Relaxed structures from a DFT study of one CH4 molecule in organosilicate glass (SiCOH) with one methyl group to three Si (modelled as Si30C10O55H30)

They can include metastable forms, forms that only their symmetry keeps from distorting, and reference structures, such as a clean host or a free molecule. Many lattices were held, and may come from another functional. Learned potentials proposed many of the starting structures, and made any amorphous part.

A cell of the film (10 C, 30 H, 55 O and 30 Si atoms), relaxed in r2SCAN+rVV10:
125
Lattice="12.0529 -0.1665 0.149 -0.1665 11.8521 0.194 0.1479 0.1981 12.4905" pbc="T T T"
O 10.408 0.089 0.254
H 2.916 3.988 0.549
O 3.821 9.147 0.525
C 8.348 9.488 0.54
H 9.423 9.666 0.584
O 4.225 1.19 0.694
Si 2.644 1.572 0.75
Si 8.747 5.395 0.771
H 7.853 10.338 1.014
O 5.682 7.364 1.131
H 8.118 8.601 1.134
O 6.649 2.125 1.179
C 2.369 3.325 1.229
H 1.305 3.583 1.178
H 10.264 7.279 1.195
O 9.308 2.151 1.426
Si 10.114 0.778 1.684
Si 5.452 1.185 1.719
O 7.952 4.353 1.741
H 2.811 6.366 1.658
Si 4.42 8.216 1.72
O 1.886 0.55 1.793
C 9.731 6.543 1.804
Si 7.914 2.769 1.965
O 5.856 11.532 2.141
H 2.724 3.516 2.247
H 10.473 5.95 2.349
C 3.152 7.082 2.411
O 11.476 1.104 2.501
H 9.122 7.076 2.541
O 9.014 11.618 2.705
H 2.284 7.642 2.769
Si 0.732 0.487 2.927
O 4.983 9.158 2.926
O 4.916 1.736 3.159
H 11.743 7.746 3.165
H 3.565 6.515 3.252
Si 5.718 10.5 3.393
O 7.779 2.417 3.525
O 0.118 10.815 3.453
O 7.208 10.164 3.946
Si 8.598 10.977 4.126
C 11.748 7.93 4.241
O 1.25 1.189 4.282
H 0.689 7.849 4.478
Si 4.942 1.028 4.627
Si 11.361 9.677 4.637
O 9.753 9.962 4.583
O 4.871 11.269 4.559
H 11.025 7.251 4.704
O 8.578 0.351 4.986
Si 7.786 1.773 4.995
O 3.637 1.465 5.429
O 6.25 1.527 5.447
H 6.328 7.772 5.455
H 1.732 3.941 5.636
Si 2.031 1.497 5.673
O 8.523 2.831 5.942
H 6.918 6.179 5.961
H 5.183 6.53 5.994
C 6.176 6.956 6.17
O 11.819 10.004 6.155
C 1.488 3.123 6.321
H 0.404 3.121 6.478
O 1.739 0.343 6.769
H 11.984 6.669 7.044
H 1.965 3.323 7.286
Si 8.938 3.236 7.439
O 9.736 4.64 7.408
H 0.753 5.457 7.648
Si 11.331 10.116 7.685
C 0.058 6.281 7.829
Si 6.339 7.556 7.898
O 3.21 10.308 7.929
O 10.503 11.482 7.908
O 10.389 8.859 8.036
O 9.888 2.071 8.058
O 7.779 8.3 8.088
O 5.18 8.642 8.227
Si 1.928 11.248 8.208
O 8.11 0.092 8.291
O 7.595 3.352 8.329
H 3.655 4.662 8.378
Si 9.649 0.541 8.54
O 0.618 10.306 8.457
Si 10.501 5.485 8.592
H 0.512 6.961 8.558
O 6.221 6.307 8.941
Si 9.173 8.227 8.897
Si 4.473 9.925 8.879
O 5.449 11.217 8.909
H 3.119 6.174 9.127
O 9.544 6.677 9.144
O 2.426 0.286 9.335
C 3.605 5.213 9.323
Si 6.753 11.855 9.604
O 10.694 4.46 9.828
Si 7.181 3.016 9.864
O 6.634 1.497 9.966
H 2.974 4.64 10.011
Si 5.303 5.454 9.98
O 9.86 0.452 10.145
O 6.009 4.022 10.286
O 9.048 9.058 10.28
O 3.965 9.562 10.367
O 0.239 0.344 10.682
H 1.299 8.029 10.674
Si 1.835 0.262 10.843
O 8.501 3.203 10.79
O 7.208 10.923 10.832
Si 10.009 3.733 11.089
O 6.682 8.413 11.24
Si 10.925 0.869 11.282
Si 7.872 9.529 11.318
O 10.986 2.48 11.414
O 5.255 6.237 11.416
H 2.512 7.022 11.492
C 1.935 7.95 11.562
O 2.282 1.541 11.715
Si 3.032 9.424 11.687
O 2.113 10.764 11.796
Si 6.385 7.121 12.167
O 9.935 4.779 12.312
O 7.775 6.316 12.338
H 1.277 7.878 12.435

A cell of the film (10 C, 30 H, 55 O and 30 Si atoms), relaxed in r2SCAN+rVV10:
125
Lattice="11.9381 -0.1924 -0.2767 -0.1928 12.2302 -0.2485 -0.2786 -0.251 11.684" pbc="T T T"
Si 3.562 7.652 -0.2
C 9.13 9.705 -0.221
O 3.014 9.173 -0.088
O 5.818 3.091 0.015
O 1.294 11.124 -0.012
O 3.37 4.137 0.072
O 0.783 4.548 0.114
O 2.404 6.598 0.181
Si 7.431 10.208 0.244
H 0.086 1.549 0.302
Si 4.256 2.804 0.331
Si 2.203 5.068 0.711
O 10.339 5.073 0.696
H 9.769 9.728 0.665
O 7.744 4.686 0.828
O 4.819 7.398 0.765
O 7.422 11.633 1.052
H 1.498 2.034 1.243
C 0.602 1.409 1.254
O 6.8 9.098 1.252
Si 0.867 11.895 1.343
H 11.74 7.683 1.595
H 9.462 2.186 1.687
Si 9.125 4.632 1.682
O 11.57 10.857 1.716
O 4.15 2.474 1.939
Si 5.778 8.025 1.881
H -0.043 1.783 2.055
H 1.438 8.434 2.266
C 9.449 2.988 2.434
O 6.489 1.435 2.548
O 6.606 6.825 2.544
O 2.067 11.867 2.469
Si 6.863 -0.124 2.642
C 2.208 5.004 2.55
O 5.285 11.281 2.623
C 0.417 8.335 2.653
H 10.417 2.993 2.949
H 2.06 3.98 2.907
O 8.978 5.741 2.872
Si 11.676 9.761 2.919
H 3.163 5.364 2.951
H 1.411 5.63 2.963
O 4.853 8.713 3.022
Si 5.254 2.321 3.1
H 8.68 2.737 3.171
O 5.875 3.752 3.54
H 0.456 7.656 3.513
O 10.161 9.599 3.459
Si 7.767 6.521 3.612
Si 4.851 10.162 3.721
O 7.611 11.862 3.695
Si 2.093 11.417 4.034
O 8.318 7.886 4.252
O 3.382 10.469 4.288
O 0.721 10.613 4.342
O 4.603 1.657 4.426
Si 9.391 8.984 4.728
O 7.122 5.655 4.819
O 5.96 10.2 4.914
Si 6.26 4.312 5.009
Si 7.314 11.093 5.09
H 10.213 5.231 5.154
O 2.423 0.472 5.272
O 8.58 10.174 5.461
Si 3.73 1.299 5.742
O 10.473 8.344 5.722
O 7.192 3.197 5.779
O 4.879 4.615 5.813
C 10.15 5.522 6.208
O 7.264 -0.086 6.537
O 3.294 2.642 6.535
H 9.093 5.621 6.474
O 0.711 7.102 6.451
Si 11.051 7.083 6.548
O 4.631 0.373 6.719
H 10.567 4.705 6.808
O 2.405 5.086 6.842
Si 3.733 4.16 6.88
H 7.419 9.035 7.279
Si 7.398 3.062 7.39
Si 1.879 6.516 7.411
Si 6.047 0.387 7.502
O 3.171 7.504 7.459
O 6.374 1.915 7.935
O 8.877 2.735 7.964
O 6.996 4.524 7.95
O 10.942 7.485 8.128
H 8.491 10.05 8.25
O 5.602 6.681 8.279
C 7.629 9.38 8.294
H 2.204 9.69 8.33
O 4.396 4.312 8.363
O 5.789 11.64 8.531
Si 4.348 7.676 8.561
O 4.837 9.2 8.572
Si 5.749 5.141 8.761
H 1.202 11.061 8.806
O 1.216 6.414 8.904
H 7.917 8.495 8.871
Si 6.11 10.114 9.023
C 2.036 10.422 9.124
H 2.926 11.05 9.193
H 10.464 0.45 9.448
H 8.718 0.155 9.499
Si 9.155 2.537 9.582
Si -0.027 7.217 9.621
C 9.526 0.769 9.913
H 3.662 1.391 9.92
O 3.761 7.173 9.969
O 10.354 3.519 10.058
O 6.08 5.006 10.333
O 11.1 6.041 10.323
O 7.796 2.961 10.37
O 0.426 8.522 10.454
O 6.168 10.131 10.644
Si 1.557 9.673 10.734
H 9.305 10.114 10.718
H 9.577 0.565 10.988
H 2.386 0.908 11.047
C 3.449 1.146 10.967
Si 10.984 4.615 11.07
H 8.86 8.434 11.064
H 4.026 0.25 11.224
Si 6.724 3.811 11.233

A cell of the film with one added CH4 (11 C, 34 H, 55 O and 30 Si atoms), relaxed in r2SCAN+rVV10:
130
Lattice="11.9381 -0.1924 -0.2767 -0.1928 12.2302 -0.2485 -0.2786 -0.251 11.684" pbc="T T T"
Si 3.564 7.632 -0.21
C 9.134 9.69 -0.233
O 2.999 9.146 -0.07
O 1.28 11.103 -0.013
O 5.819 3.136 0.092
O 3.326 4.05 0.053
O 0.766 4.535 0.106
H 11.688 1.251 0.184
O 2.427 6.55 0.155
Si 7.434 10.193 0.228
Si 4.267 2.766 0.361
Si 2.198 5.028 0.696
O 10.361 5.131 0.715
O 4.83 7.382 0.744
H 9.771 9.719 0.654
H 1.392 1.974 0.803
O 7.768 4.745 0.792
O 7.424 11.623 1.028
C 0.556 1.394 1.198
O 6.805 9.086 1.24
Si 0.847 11.898 1.327
H 9.51 2.223 1.61
H 11.654 7.68 1.609
Si 9.133 4.662 1.669
O 11.549 10.871 1.712
Si 5.779 8.016 1.866
O 4.138 2.458 1.971
H 0.212 1.889 2.111
H 1.372 8.432 2.193
C 9.448 2.999 2.381
O 6.493 1.427 2.531
C 2.211 4.981 2.535
O 6.601 6.82 2.543
O 2.048 11.89 2.452
Si 6.865 -0.134 2.618
C 0.371 8.339 2.631
O 5.283 11.274 2.59
H 10.393 3.001 2.936
H 2.054 3.96 2.899
H 3.171 5.333 2.929
H 1.422 5.62 2.943
O 8.975 5.744 2.882
Si 11.655 9.771 2.911
O 4.846 8.709 2.997
Si 5.264 2.304 3.11
H 8.653 2.71 3.074
O 5.884 3.738 3.544
H 0.449 7.667 3.494
O 10.143 9.623 3.462
Si 7.762 6.525 3.613
Si 4.842 10.16 3.691
O 7.609 11.847 3.673
Si 2.085 11.424 4.012
O 8.308 7.894 4.246
O 3.372 10.472 4.252
O 0.717 10.614 4.325
O 4.64 1.623 4.44
Si 9.377 8.996 4.726
O 7.12 5.658 4.82
O 5.944 10.202 4.891
Si 6.265 4.311 5.009
Si 7.297 11.094 5.073
H 10.186 5.228 5.174
O 2.422 0.472 5.258
O 8.558 10.177 5.465
Si 3.731 1.29 5.739
O 10.463 8.355 5.715
O 7.199 3.202 5.783
O 4.881 4.62 5.805
C 10.133 5.536 6.223
O 0.7 7.106 6.431
O 7.238 -0.074 6.507
O 3.291 2.648 6.499
H 9.078 5.645 6.497
Si 11.043 7.096 6.54
O 4.602 0.368 6.747
H 10.549 4.725 6.832
O 2.397 5.091 6.809
Si 3.724 4.163 6.857
H 7.418 9.001 7.271
Si 7.39 3.063 7.394
Si 1.87 6.517 7.386
O 3.159 7.507 7.439
Si 6.037 0.385 7.497
O 6.364 1.913 7.929
O 8.866 2.742 7.979
O 6.979 4.523 7.954
O 10.947 7.506 8.118
H 0.324 2.737 8.245
H 8.498 10.01 8.241
O 4.372 4.312 8.347
O 5.586 6.679 8.263
C 7.629 9.349 8.285
H 2.196 9.67 8.336
H 1.543 1.454 8.453
Si 4.337 7.681 8.541
O 4.834 9.202 8.547
O 5.811 11.631 8.522
Si 5.724 5.141 8.752
H 1.191 11.035 8.821
C 1.058 2.307 8.931
O 1.21 6.404 8.88
H 7.906 8.465 8.868
Si 6.115 10.1 9.007
C 2.029 10.399 9.133
H 1.806 3.061 9.187
H 2.917 11.03 9.201
H 8.666 0.158 9.42
H 10.414 0.428 9.512
Si 9.112 2.526 9.6
Si -0.029 7.205 9.605
H 0.559 1.991 9.848
C 9.447 0.747 9.913
H 3.806 1.294 9.965
O 3.748 7.186 9.95
O 10.3 3.499 10.116
O 6.037 5.01 10.328
O 11.088 6.014 10.282
O 7.74 2.955 10.363
O 0.424 8.494 10.462
O 6.169 10.109 10.629
Si 1.551 9.648 10.742
H 9.31 10.096 10.703
H 9.407 0.512 10.981
C 3.587 1.056 11.013
H 2.547 0.732 11.069
Si 10.97 4.616 11.075
H 8.866 8.417 11.057
Si 6.706 3.837 11.239
H 4.228 0.215 11.303

A cell of the film with one added CH4 (11 C, 34 H, 55 O and 30 Si atoms), relaxed in r2SCAN+rVV10:
130
Lattice="11.9381 -0.1924 -0.2767 -0.1928 12.2302 -0.2485 -0.2786 -0.251 11.684" pbc="T T T"
Si 3.605 7.735 -0.201
C 9.177 9.793 -0.229
O 3.053 9.254 -0.078
O 5.86 3.153 0.003
O 1.331 11.205 -0.012
O 3.416 4.212 0.071
O 0.826 4.629 0.125
O 2.453 6.675 0.182
Si 7.472 10.281 0.23
H 0.089 1.631 0.346
Si 4.298 2.875 0.326
Si 2.252 5.146 0.714
O 10.374 5.151 0.692
H 9.813 9.822 0.658
O 7.778 4.755 0.83
O 4.87 7.479 0.753
O 7.449 11.711 1.029
H 1.531 2.109 1.246
O 6.852 9.173 1.247
C 0.636 1.483 1.28
Si 0.906 11.968 1.349
H 11.755 7.744 1.599
H 9.52 2.259 1.676
Si 9.163 4.702 1.679
O 11.612 10.925 1.721
O 4.195 2.545 1.934
Si 5.828 8.1 1.873
H 0.016 1.85 2.105
H 1.461 8.491 2.245
C 9.495 3.058 2.427
O 6.531 1.507 2.55
O 6.652 6.898 2.537
O 2.108 11.935 2.473
Si 6.901 -0.055 2.628
C 2.265 5.08 2.554
C 0.446 8.396 2.647
O 5.321 11.353 2.614
H 10.457 3.067 2.949
H 2.126 4.054 2.909
H 3.22 5.446 2.95
O 9.017 5.808 2.873
H 1.466 5.7 2.972
O 4.903 8.785 3.016
Si 5.294 2.391 3.1
H 8.723 2.796 3.157
Si -0.221 10.017 3.197
O 5.914 3.821 3.541
H 0.494 7.718 3.507
O 10.203 9.67 3.461
Si 7.807 6.591 3.61
Si 4.895 10.233 3.716
O 7.659 11.918 3.671
Si 2.136 11.48 4.037
H 10.583 0.501 4.177
O 8.36 7.955 4.25
O 3.427 10.533 4.287
O 0.769 10.667 4.342
O 4.639 1.726 4.423
Si 9.432 9.055 4.728
O 7.156 5.729 4.816
O 6.005 10.278 4.908
H 11.7 1.608 5.034
Si 6.301 4.382 5.009
C 10.827 0.959 5.138
Si 7.362 11.169 5.076
H 10.249 5.292 5.168
O 2.467 0.531 5.279
H 9.974 1.546 5.484
O 8.62 10.245 5.46
Si 3.772 1.366 5.742
O 10.512 8.416 5.725
O 7.239 3.271 5.777
O 4.918 4.679 5.815
H 11.055 0.174 5.862
C 10.182 5.595 6.218
O 0.746 7.166 6.448
O 7.314 0.003 6.512
O 3.328 2.709 6.533
H 9.123 5.701 6.478
Si 11.088 7.154 6.55
O 4.679 0.448 6.721
H 10.591 4.781 6.828
O 2.443 5.153 6.841
Si 3.771 4.226 6.879
H 7.471 9.079 7.27
Si 7.442 3.138 7.389
Si 1.916 6.584 7.407
O 3.206 7.573 7.45
Si 6.102 0.46 7.492
O 6.427 1.985 7.936
O 7.033 4.597 7.949
O 8.924 2.822 7.961
O 10.984 7.561 8.13
H 8.547 10.085 8.247
O 5.634 6.748 8.28
C 7.678 9.424 8.286
H 2.25 9.765 8.335
O 4.431 4.377 8.364
O 4.882 9.273 8.546
O 5.858 11.703 8.513
Si 4.384 7.751 8.551
Si 5.783 5.21 8.761
H 1.249 11.137 8.807
O 1.256 6.485 8.902
H 7.952 8.537 8.867
Si 6.161 10.173 9.005
C 2.082 10.5 9.127
H 2.973 11.127 9.194
H 8.798 0.229 9.448
H 10.54 0.55 9.455
Si 9.204 2.617 9.579
Si 0.018 7.293 9.621
C 9.583 0.848 9.896
H 3.692 1.462 9.916
O 3.792 7.267 9.963
O 10.405 3.598 10.057
O 6.116 5.075 10.332
O 11.146 6.12 10.328
O 7.846 3.039 10.368
O 0.473 8.6 10.45
O 6.21 10.186 10.628
Si 1.6 9.753 10.737
H 9.348 10.206 10.711
H 9.606 0.628 10.969
H 2.414 0.991 11.045
C 3.479 1.221 10.964
Si 11.029 4.694 11.074
H 8.919 8.522 11.055
H 4.048 0.32 11.221
Si 6.765 3.88 11.23

A cell of the film with one added CH4 (11 C, 34 H, 55 O and 30 Si atoms), relaxed in r2SCAN+rVV10:
130
Lattice="11.9381 -0.1924 -0.2767 -0.1928 12.2302 -0.2485 -0.2786 -0.251 11.684" pbc="T T T"
Si 3.55 7.663 -0.19
C 9.119 9.718 -0.207
O 2.996 9.182 -0.069
O 5.793 3.088 -0.012
O 1.281 11.137 0.003
O 3.34 4.132 0.069
O 0.754 4.567 0.168
O 2.394 6.602 0.175
Si 7.416 10.219 0.246
Si 4.236 2.805 0.33
H 0.035 1.563 0.358
Si 2.194 5.079 0.725
O 10.289 5.103 0.685
H 9.753 9.745 0.681
O 4.8 7.405 0.782
O 7.701 4.678 0.856
O 7.4 11.646 1.049
H 1.484 2.045 1.244
C 0.589 1.42 1.289
O 6.78 9.111 1.253
Si 0.858 11.905 1.362
H 11.743 7.69 1.602
H 9.474 2.203 1.659
Si 9.097 4.639 1.688
O 11.563 10.864 1.735
O 4.147 2.491 1.941
Si 5.765 8.037 1.891
H -0.024 1.791 2.116
H 1.439 8.445 2.281
C 9.451 2.993 2.418
O 2.059 11.873 2.487
Si 6.849 -0.114 2.645
O 6.479 1.447 2.559
C 2.239 5.028 2.565
O 6.598 6.841 2.554
O 5.27 11.294 2.633
C 0.417 8.341 2.664
H 10.42 3.005 2.928
H 2.096 4.005 2.93
H 3.204 5.386 2.943
O 8.956 5.739 2.887
Si 11.673 9.765 2.934
H 1.453 5.658 2.991
O 4.845 8.725 3.036
Si 5.244 2.336 3.108
H 8.691 2.717 3.155
H 0.455 7.66 3.522
O 10.157 9.602 3.47
O 5.869 3.764 3.551
Si 7.753 6.531 3.625
Si 4.844 10.174 3.735
O 7.607 11.863 3.689
H 10.515 0.508 4.126
Si 2.086 11.423 4.052
O 8.312 7.893 4.264
O 3.377 10.478 4.307
O 4.586 1.677 4.432
O 0.719 10.612 4.359
Si 9.385 8.992 4.739
O 7.104 5.672 4.835
O 5.958 10.217 4.924
H 11.662 1.542 5.032
Si 6.253 4.321 5.022
C 10.773 0.913 5.107
Si 7.314 11.108 5.091
H 10.221 5.227 5.168
O 2.417 0.478 5.289
H 9.935 1.504 5.484
O 8.575 10.185 5.468
O 10.465 8.354 5.736
H 10.98 0.088 5.793
Si 3.723 1.311 5.752
O 7.194 3.21 5.787
O 4.871 4.616 5.829
C 10.149 5.527 6.218
O 7.268 -0.062 6.531
H 9.089 5.625 6.476
O 0.705 7.111 6.461
O 3.282 2.649 6.552
Si 11.044 7.091 6.559
O 4.633 0.387 6.723
H 10.563 4.715 6.828
Si 3.724 4.167 6.896
O 2.397 5.094 6.858
H 7.422 9.028 7.285
Si 7.395 3.078 7.399
Si 1.872 6.527 7.422
Si 6.051 0.402 7.502
O 3.164 7.513 7.466
O 6.374 1.928 7.943
O 8.874 2.755 7.975
O 6.988 4.538 7.959
O 10.934 7.494 8.138
H 8.492 10.053 8.249
O 5.595 6.693 8.289
C 7.631 9.382 8.298
H 2.191 9.692 8.348
O 4.388 4.322 8.378
O 5.799 11.65 8.527
Si 4.343 7.692 8.567
O 4.835 9.214 8.563
Si 5.741 5.154 8.772
H 1.193 11.067 8.817
O 1.212 6.43 8.917
H 7.918 8.503 8.883
Si 6.11 10.122 9.019
C 2.025 10.428 9.138
H 2.917 11.054 9.204
H 8.719 0.167 9.481
H 10.465 0.468 9.458
Si 9.151 2.551 9.593
Si -0.034 7.229 9.632
C 9.519 0.78 9.913
H 3.636 1.374 9.931
O 3.759 7.2 9.98
O 10.356 3.525 10.071
O 6.074 5.02 10.344
O 11.095 6.049 10.332
O 7.795 2.979 10.384
O 0.411 8.536 10.467
O 6.161 10.137 10.641
H 9.296 10.127 10.732
Si 1.543 9.685 10.75
H 9.557 0.566 10.986
C 3.421 1.139 10.981
H 2.358 0.906 11.061
Si 10.966 4.631 11.087
H 8.854 8.447 11.079
H 3.995 0.243 11.245
Si 6.706 3.815 11.239

A cell of the film with one added CH4 (11 C, 34 H, 55 O and 30 Si atoms), relaxed in r2SCAN+rVV10:
130
Lattice="11.9381 -0.1924 -0.2767 -0.1928 12.2302 -0.2485 -0.2786 -0.251 11.684" pbc="T T T"
Si 3.576 7.64 -0.183
C 9.144 9.705 -0.215
O 3.027 9.162 -0.076
O 5.825 3.066 0.029
O 1.307 11.116 -0.002
O 3.379 4.121 0.09
O 0.791 4.54 0.131
O 2.421 6.586 0.205
Si 4.261 2.784 0.345
Si 7.444 10.196 0.258
H 0.003 1.516 0.374
Si 2.214 5.055 0.73
O 10.342 5.059 0.711
H 9.787 9.724 0.667
O 7.744 4.67 0.845
O 4.839 7.392 0.775
O 7.433 11.621 1.068
H 1.483 2.014 1.196
C 0.593 1.387 1.284
O 6.823 9.084 1.27
Si 0.874 11.876 1.358
H 11.702 7.645 1.625
H 9.494 2.169 1.683
Si 9.128 4.611 1.695
O 11.582 10.827 1.726
Si 5.797 8.013 1.895
O 4.156 2.451 1.951
H 0.011 1.769 2.128
H 1.412 8.385 2.262
C 9.458 2.963 2.437
O 2.075 11.85 2.483
O 6.495 1.419 2.567
C 2.216 4.986 2.569
O 6.623 6.813 2.562
O 5.295 11.264 2.636
Si 6.873 -0.14 2.658
C 0.397 8.298 2.668
H 2.078 3.959 2.922
O 8.983 5.712 2.893
Si 11.679 9.734 2.931
H 10.417 2.976 2.966
H 3.167 5.355 2.972
H 1.412 5.603 2.981
O 4.869 8.697 3.036
Si 5.257 2.302 3.116
H 8.68 2.697 3.159
H 0.446 7.626 3.533
O 10.164 9.594 3.48
O 5.875 3.733 3.558
Si 7.778 6.499 3.633
Si 4.861 10.145 3.734
O 7.62 11.847 3.712
Si 2.102 11.394 4.046
O 8.34 7.857 4.277
O 3.391 10.448 4.299
O 0.735 10.58 4.348
O 4.604 1.637 4.441
Si 9.4 8.971 4.748
O 7.123 5.636 4.836
O 5.964 10.189 4.931
Si 6.261 4.293 5.027
Si 7.319 11.08 5.107
H 10.2 5.23 5.187
O 2.427 0.447 5.288
O 8.575 10.15 5.48
H 11.26 -0.202 5.709
O 10.489 8.346 5.745
Si 3.732 1.28 5.758
O 7.192 3.178 5.799
O 4.878 4.596 5.829
C 10.145 5.526 6.239
O 3.292 2.623 6.549
H 9.09 5.632 6.511
O 0.715 7.087 6.471
O 7.27 -0.098 6.554
Si 11.058 7.081 6.571
O 4.635 0.358 6.738
C 11.103 0.001 6.77
H 10.56 4.707 6.84
H 10.182 0.571 6.905
Si 3.733 4.141 6.895
O 2.404 5.068 6.861
H 10.835 11.279 7.052
H 7.419 9.007 7.295
H 0.013 0.767 7.427
Si 7.399 3.045 7.41
Si 1.882 6.499 7.429
Si 6.051 0.371 7.521
O 3.175 7.485 7.475
O 6.379 1.897 7.958
O 8.88 2.72 7.982
O 6.997 4.506 7.971
O 10.954 7.488 8.15
O 5.605 6.662 8.294
C 7.634 9.359 8.307
H 2.2 9.662 8.341
H 8.493 10.033 8.253
O 4.395 4.292 8.379
O 5.795 11.62 8.547
Si 4.353 7.658 8.577
O 4.842 9.182 8.59
Si 5.747 5.123 8.779
H 1.19 11.028 8.811
O 1.22 6.399 8.924
H 7.929 8.48 8.889
Si 6.117 10.095 9.039
C 2.031 10.399 9.13
H 2.917 11.034 9.188
H 8.761 0.133 9.468
H 10.499 0.448 9.563
Si 9.16 2.523 9.601
Si -0.02 7.205 9.643
C 9.523 0.756 9.949
H 3.669 1.383 9.928
O 3.765 7.154 9.984
O 10.362 3.502 10.076
O 11.101 6.026 10.338
O 7.8 2.954 10.383
O 6.071 4.987 10.353
O 0.435 8.505 10.484
Si 1.566 9.659 10.748
O 6.177 10.112 10.661
H 9.312 10.125 10.728
H 9.485 0.553 11.025
H 2.381 0.908 11.044
C 3.447 1.135 10.973
Si 10.99 4.602 11.087
H 8.88 8.439 11.059
H 4.013 0.231 11.228
Si 6.725 3.795 11.249

A cell of the film with one added CH4 (11 C, 34 H, 55 O and 30 Si atoms), relaxed in r2SCAN+rVV10:
130
Lattice="11.9381 -0.1924 -0.2767 -0.1928 12.2302 -0.2485 -0.2786 -0.251 11.684" pbc="T T T"
O 5.89 2.933 -0.2
Si 3.466 7.52 -0.223
O 2.911 9.036 -0.16
O 3.457 4.06 -0.094
C 8.981 9.414 -0.098
O 0.828 4.306 -0.036
O 2.287 6.439 -0.035
O 1.252 11.012 -0.027
Si 4.324 2.707 0.145
H 10.008 0.046 0.209
Si 7.301 10.069 0.248
H 0.543 1.639 0.4
H 8.66 1.163 0.522
H 10.337 1.771 0.519
Si 2.224 4.911 0.541
O 10.41 4.781 0.619
O 7.829 4.43 0.729
C 9.694 0.926 0.768
H 9.534 9.349 0.843
O 4.5 7.219 0.967
O 6.458 8.96 1.071
O 7.345 11.399 1.175
C 0.96 1.353 1.366
Si 0.964 11.78 1.37
H 1.948 1.81 1.466
Si 9.166 4.584 1.645
H 9.783 0.697 1.828
O 4.229 2.388 1.754
O 11.602 10.848 1.751
H -0.159 7.87 1.855
Si 5.584 7.918 1.912
H 0.328 1.779 2.152
H 1.47 8.429 2.285
C 2.245 4.897 2.382
O 6.504 1.321 2.521
O 6.522 6.765 2.499
O 2.168 11.591 2.483
Si 6.628 11.987 2.474
O 8.988 5.936 2.558
H 8.713 2.403 2.712
C 0.443 8.316 2.655
H 10.431 2.809 2.814
H 2.128 3.882 2.775
H 3.188 5.303 2.764
H 1.428 5.511 2.775
O 5.232 11.212 2.78
C 9.419 3.22 2.86
Si 11.69 9.734 2.94
Si 5.271 2.268 2.972
O 4.823 8.634 3.148
O 5.881 3.711 3.384
Si 7.782 6.524 3.462
H 0.476 7.618 3.5
O 10.169 9.563 3.458
O 7.598 11.791 3.759
H 9.264 3.6 3.874
Si 4.839 10.07 3.87
Si 2.121 11.306 4.089
O 8.276 7.883 4.165
O 4.545 1.668 4.282
O 0.713 10.564 4.397
O 3.381 10.362 4.477
O 7.265 5.534 4.641
Si 9.389 8.919 4.704
Si 6.289 4.27 4.848
H 10.504 5.201 4.906
O 5.987 10.11 5.027
O 2.442 0.442 5.218
Si 7.34 11.017 5.155
O 8.616 10.1 5.491
Si 3.748 1.305 5.636
O 7.152 3.117 5.635
O 4.923 4.637 5.664
O 10.452 8.22 5.678
C 10.347 5.382 5.975
H 9.271 5.38 6.17
O 3.342 2.66 6.426
O 0.785 7.135 6.44
H 10.788 4.544 6.525
Si 11.101 6.975 6.474
O 7.323 -0.14 6.586
O 4.697 0.399 6.587
Si 3.797 4.178 6.759
O 2.462 5.098 6.756
Si 7.411 3.051 7.239
H 7.425 9.018 7.295
Si 1.934 6.499 7.392
Si 6.061 0.395 7.456
O 3.232 7.464 7.52
O 8.913 2.758 7.746
O 7.047 4.535 7.766
O 6.406 1.926 7.865
O 10.899 7.271 8.067
O 4.473 4.324 8.238
H 8.476 10.096 8.226
H 9.936 0.343 8.295
O 5.693 6.682 8.286
C 7.622 9.419 8.292
H 2.135 9.583 8.29
O 5.707 11.657 8.483
Si 4.418 7.638 8.611
O 4.844 9.18 8.618
Si 5.842 5.114 8.666
H 1.103 10.941 8.74
O 1.246 6.353 8.87
H 7.913 8.565 8.913
Si 6.093 10.154 8.999
C 1.943 10.319 9.075
H 2.823 10.959 9.152
C 9.709 0.633 9.325
Si 9.24 2.417 9.33
Si -0.051 7.082 9.577
H 8.878 0.013 9.675
H 3.628 1.292 9.75
H 10.579 0.414 9.947
O 10.421 3.379 9.879
O 3.912 7.091 10.038
O 7.904 2.775 10.2
O 6.235 4.871 10.213
O 11.127 5.88 10.294
O 0.315 8.433 10.389
O 6.187 10.237 10.61
Si 1.463 9.566 10.682
C 3.453 1.056 10.806
H 2.391 0.839 10.93
H 9.285 9.789 10.903
H 4.026 0.153 11.042
Si 11.029 4.413 10.963
Si 6.842 3.628 11.079
H 8.648 8.156 11.158
